Relaxed structures: C2/c MgGeO3(110) on Fd-3m C(111)

1 cell of MgGeO3(110) on 6 of C(111), with [001] along [10-1]; the film is strained by +3.1% and −4.0% in the plane and +0.9% along its normal. The learned potential PET-MAD placed the film on the substrate, for up to three pairs of terminations. DFT then relaxed up to 6 Å on each side of the interface, with the rest of the substrate held and the rest of the film rigid, and the same atoms of each slab alone.

The interface (84 C, 12 Ge, 6 H, 12 Mg and 36 O atoms), relaxed in r2SCAN+rVV10:
150
Lattice="-5.0329 0 0 1.2582 -6.5379 0 0 0 48" pbc="T T F"
H -2.515 -5.812 6.682
H 0.002 -5.812 6.682
H -3.773 -3.632 6.682
H -1.257 -3.632 6.682
H -2.515 -1.453 6.682
H 0.002 -1.453 6.682
C -2.516 -5.812 7.782
C 0 -5.812 7.782
C -3.774 -3.633 7.782
C -1.258 -3.633 7.782
C -2.516 -1.453 7.782
C 0 -1.453 7.782
C -3.774 -5.086 8.266
C -1.258 -5.086 8.266
C -2.516 -2.906 8.266
C 0.001 -2.906 8.266
C -3.774 -0.727 8.266
C -1.258 -0.727 8.266
C -3.775 -5.085 9.808
C -1.258 -5.085 9.808
C -2.516 -2.906 9.808
C 0 -2.906 9.808
C -3.775 -0.727 9.808
C -1.258 -0.727 9.808
C -2.516 -4.359 10.32
C 0 -4.359 10.32
C -3.774 -2.18 10.32
C -1.258 -2.18 10.32
C -2.516 -0.001 10.32
C 0 -0.001 10.32
C -2.517 -4.359 11.858
C 0 -4.359 11.858
C -3.775 -2.179 11.858
C -1.258 -2.179 11.858
C -2.517 0 11.858
C 0 0 11.858
C -2.517 -5.811 12.372
C 0 -5.811 12.372
C -3.775 -3.632 12.372
C -1.258 -3.632 12.372
C -2.517 -1.453 12.372
C 0 -1.453 12.372
C -2.517 -5.811 13.913
C 0 -5.811 13.913
C -3.775 -3.632 13.913
C -1.258 -3.632 13.913
C -2.517 -1.453 13.913
C 0 -1.453 13.913
C -3.775 -5.085 14.426
C -1.258 -5.085 14.426
C -2.517 -2.906 14.426
C 0 -2.906 14.426
C -3.775 -0.726 14.426
C -1.258 -0.726 14.426
C -3.775 -5.085 15.967
C -1.258 -5.085 15.967
C -2.517 -2.906 15.967
C 0 -2.906 15.967
C -3.775 -0.726 15.967
C -1.258 -0.726 15.967
C -2.517 -4.359 16.481
C 0 -4.359 16.481
C -3.775 -2.179 16.481
C -1.258 -2.179 16.481
C -2.517 0 16.481
C 0 0 16.481
C -1.254 -6.534 18.029
C 0.001 -4.355 18.044
C -3.778 -2.177 18.023
C -1.26 -2.178 18.016
C -0.002 -0.002 18.026
C -2.519 -4.359 18.06
C -2.517 -5.826 18.516
C 0.007 -5.814 18.532
C -3.773 -3.619 18.545
C -1.261 -3.621 18.535
C -2.517 -1.45 18.499
C -0.009 -1.454 18.518
C -0.008 -5.789 20.091
C -1.274 -3.626 20.149
C -2.541 -1.446 20.105
C -0.005 -1.443 20.073
C -2.543 -5.784 20.305
C -3.805 -3.628 20.27
C -2.539 -2.904 20.421
C -3.793 -0.7 20.406
C -1.265 -5.077 20.518
C -3.818 -5.075 20.649
C -1.258 -0.719 20.581
C -0.035 -2.844 20.684
O -1.228 -0.752 21.981
Mg -0.633 -5.494 22.643
O -1.613 -3.753 22.814
Ge -0.616 -2.344 22.769
O -2.261 -6.318 23.312
O -4.052 -2.552 23.574
Mg -3.028 -4.508 23.845
O 0.306 -5.271 24.318
Ge -3.223 -1.137 24.347
O -1.499 -1.647 24.417
O -2.049 -4.394 25.639
Ge -0.373 -4.965 25.851
O -3.926 -0.824 25.889
O 0.47 -3.531 26.495
Mg -0.624 -1.584 26.462
O -0.241 -6.246 27.003
Ge -2.895 -3.789 27.107
O -2.191 -2.301 27.495
Mg -3.186 -0.544 27.768
O -2.829 -5.133 28.198
O 0.14 -1.313 28.503
Mg 0.496 -5.902 28.934
O -0.461 -4.104 29.227
Ge 0.157 -2.589 29.674
O -2.437 -0.216 29.694
Mg -2.071 -4.841 30.114
O -3.2 -2.871 30.245
O -3.72 -5.745 30.767
Ge -2.398 -1.434 30.936
O -0.714 -2.027 31.161
O -1.103 -4.805 32.045
Ge 0.581 -5.399 32.269
O -3.128 -1.088 32.439
O -3.65 -3.961 32.959
Mg 0.255 -1.99 33.094
Ge -1.974 -4.24 33.531
O -0.638 -0.076 33.515
O -1.356 -2.727 33.979
Mg -2.314 -0.927 34.274
O -1.957 -5.516 34.704
O -4.021 -1.696 35.009
Mg -3.665 -6.285 35.44
O 0.411 -4.487 35.733
Ge -3.981 -2.987 36.152
O -1.57 -0.564 36.229
Mg -1.168 -5.204 36.68
O -2.314 -3.253 36.745
O -2.832 -6.02 37.292
Ge -1.517 -1.811 37.433
O 0.164 -2.4 37.604
O -0.157 -5.051 38.657
Ge -3.508 -5.711 38.837
O -2.265 -1.537 38.945
Mg -3.978 -2.408 39.431
O -2.73 -4.307 39.651
O -4.69 -0.564 39.842
Ge -1.026 -4.601 40.246
O -0.462 -2.998 40.639
Mg -1.318 -1.099 40.617
O -0.821 -5.96 41.235

The slab of Fd-3m C(111) alone (84 C and 6 H atoms), relaxed in r2SCAN+rVV10:
90
Lattice="-5.0329 0 0 1.2582 -6.5379 0 0 0 28" pbc="T T F"
H -2.515 -5.812 7.022
H 0.002 -5.812 7.022
H -3.773 -3.632 7.022
H -1.257 -3.632 7.022
H -2.515 -1.453 7.022
H 0.002 -1.453 7.022
C -2.516 -5.812 8.122
C 0 -5.812 8.122
C -3.774 -3.633 8.122
C -1.258 -3.633 8.122
C -2.516 -1.453 8.122
C 0 -1.453 8.122
C -3.774 -5.086 8.606
C -1.258 -5.086 8.606
C -2.516 -2.906 8.606
C 0.001 -2.906 8.606
C -3.774 -0.727 8.606
C -1.258 -0.727 8.606
C -3.775 -5.085 10.148
C -1.258 -5.085 10.148
C -2.516 -2.906 10.148
C 0 -2.906 10.148
C -3.775 -0.727 10.148
C -1.258 -0.727 10.148
C -2.516 -4.359 10.661
C 0 -4.359 10.661
C -3.774 -2.18 10.661
C -1.258 -2.18 10.661
C -2.516 -0.001 10.661
C 0 -0.001 10.661
C -2.517 -4.359 12.198
C 0 -4.359 12.198
C -3.775 -2.179 12.198
C -1.258 -2.179 12.198
C -2.517 0 12.198
C 0 0 12.198
C -2.517 -5.811 12.712
C 0 -5.811 12.712
C -3.775 -3.632 12.712
C -1.258 -3.632 12.712
C -2.517 -1.453 12.712
C 0 -1.453 12.712
C -2.517 -5.811 14.253
C 0 -5.811 14.253
C -3.775 -3.632 14.253
C -1.258 -3.632 14.253
C -2.517 -1.453 14.253
C 0 -1.453 14.253
C -3.775 -5.085 14.767
C -1.258 -5.085 14.767
C -2.517 -2.906 14.767
C 0 -2.906 14.767
C -3.775 -0.726 14.767
C -1.258 -0.726 14.767
C -3.775 -5.085 16.308
C -1.258 -5.085 16.308
C -2.517 -2.906 16.308
C 0 -2.906 16.308
C -3.775 -0.726 16.308
C -1.258 -0.726 16.308
C -2.517 -4.359 16.821
C 0 -4.359 16.821
C -3.775 -2.179 16.821
C -1.258 -2.179 16.821
C -2.517 0 16.821
C 0 0 16.821
C -1.26 -6.533 18.378
C -2.515 -4.357 18.378
C -0.002 -4.361 18.378
C -3.772 -2.183 18.379
C -1.26 -2.177 18.378
C 0 -0.004 18.378
C -2.52 -5.81 18.861
C 0.002 -5.814 18.861
C -3.776 -3.636 18.863
C -1.257 -3.63 18.861
C 0.002 -1.457 18.861
C -2.518 -1.448 18.86
C 0 -5.811 20.549
C -3.775 -3.633 20.546
C -1.258 -3.633 20.548
C -2.516 -1.453 20.55
C -0.001 -1.452 20.548
C -2.516 -5.813 20.55
C -3.774 -5.085 20.817
C -1.259 -5.085 20.817
C -2.516 -2.906 20.816
C 0 -2.905 20.816
C -3.775 -0.728 20.817
C -1.259 -0.725 20.817

The strained slab of C2/c MgGeO3(110) alone (12 Ge, 12 Mg and 36 O atoms), relaxed in r2SCAN+rVV10:
60
Lattice="-5.0329 0 0 1.2582 -6.5379 0 0 0 33.6" pbc="T T F"
O -1.022 -0.888 7.162
Mg -0.523 -5.748 7.781
O -1.384 -3.843 7.762
Ge -0.811 -2.245 8.158
O -2.18 -6.28 8.568
O -4.138 -2.538 8.744
Mg -2.889 -4.438 8.986
O 0.423 -5.302 9.458
Ge -3.36 -1.139 9.567
O -1.679 -1.801 9.75
O -1.993 -4.433 10.813
Ge -0.315 -5.038 10.979
O -4.044 -0.843 11.108
O 0.49 -3.598 11.661
Mg -0.673 -1.66 11.728
O -0.279 -6.302 12.164
Ge -2.88 -3.859 12.275
O -2.239 -2.356 12.713
Mg -3.22 -0.595 12.955
O -2.863 -5.183 13.385
O 0.106 -1.363 13.69
Mg 0.462 -5.952 14.121
O -0.495 -4.154 14.414
Ge 0.123 -2.64 14.861
O -2.471 -0.266 14.88
Mg -2.105 -4.891 15.301
O -3.234 -2.922 15.432
O -3.754 -5.795 15.954
Ge -2.432 -1.484 16.122
O -0.748 -2.078 16.348
O -1.137 -4.856 17.232
Ge 0.547 -5.45 17.456
O -3.162 -1.139 17.626
O -3.684 -4.012 18.146
Mg 0.221 -2.041 18.281
Ge -2.008 -4.291 18.718
O -0.672 -0.127 18.701
O -1.39 -2.777 19.166
Mg -2.348 -0.978 19.461
O -1.991 -5.566 19.891
O -4.055 -1.746 20.196
Mg -3.699 -6.336 20.627
O 0.377 -4.537 20.92
Ge -4.014 -3.038 21.339
O -1.604 -0.614 21.416
Mg -1.202 -5.255 21.867
O -2.348 -3.304 21.932
O -2.866 -6.071 22.479
Ge -1.551 -1.861 22.62
O 0.13 -2.451 22.79
O -0.191 -5.101 23.844
Ge -3.542 -5.761 24.024
O -2.299 -1.588 24.131
Mg -4.012 -2.458 24.618
O -2.764 -4.357 24.838
O -4.724 -0.615 25.029
Ge -1.06 -4.652 25.433
O -0.496 -3.049 25.826
Mg -1.352 -1.149 25.804
O -0.855 -6.011 26.422
